Relaxed crystal structures

EuAuCd (Pnma), relaxed in PBE:
{"group": "Pnma", "cell": {"a": 7.566, "b": 4.5, "c": 8.953}, "sites": [["Eu", "4c", 0.0419, 0.25, 0.1835], ["Au", "4c", 0.2519, 0.25, 0.8731], ["Cd", "4c", 0.1426, 0.25, 0.5599]]}

EuPtGa (Pnma), relaxed in PBE:
{"group": "Pnma", "cell": {"a": 7.215, "b": 4.49, "c": 7.819}, "sites": [["Eu", "4c", 0.0175, 0.25, 0.1906], ["Pt", "4c", 0.2898, 0.25, 0.8963], ["Ga", "4c", 0.1635, 0.25, 0.5742]]}

EuAu2 (Imma), relaxed in PBE:
{"group": "Imma", "cell": {"a": 4.763, "b": 7.327, "c": 8.277}, "sites": [["Eu", "4e", 0, 0.25, 0.0342], ["Au", "8h", 0, 0.0379, 0.664]]}

EuPtAu (Pnma), relaxed in PBE:
{"group": "Pnma", "cell": {"a": 7.291, "b": 4.251, "c": 8.601}, "sites": [["Eu", "4c", 0.0407, 0.25, 0.1867], ["Pt", "4c", 0.2506, 0.25, 0.8766], ["Au", "4c", 0.1411, 0.25, 0.5678]]}

EuIrGe (Pnma), relaxed in PBE:
{"group": "Pnma", "cell": {"a": 7.264, "b": 4.413, "c": 7.513}, "sites": [["Eu", "4c", 0.0126, 0.25, 0.1919], ["Ir", "4c", 0.3014, 0.25, 0.9033], ["Ge", "4c", 0.1728, 0.25, 0.5815]]}

EuPtBi (Pnma), relaxed in PBE:
{"group": "Pnma", "cell": {"a": 7.678, "b": 4.811, "c": 8.269}, "sites": [["Eu", "4c", 0.0114, 0.25, 0.196], ["Pt", "4c", 0.2935, 0.25, 0.915], ["Bi", "4c", 0.1811, 0.25, 0.5896]]}

EuIrBi (Pnma), relaxed in PBE:
{"group": "Pnma", "cell": {"a": 7.451, "b": 4.758, "c": 8.208}, "sites": [["Eu", "4c", 0.0182, 0.25, 0.1918], ["Ir", "4c", 0.2864, 0.25, 0.9054], ["Bi", "4c", 0.173, 0.25, 0.5821]]}

EuNiPt (P63/mmc), relaxed in PBE:
{"group": "P6_3/mmc", "cell": {"a": 4.191, "c": 8.175}, "sites": [["Eu", "2a", 0, 0, 0], ["Ni", "2c", "1/3", "2/3", 0.25], ["Pt", "2d", "1/3", "2/3", 0.75]]}
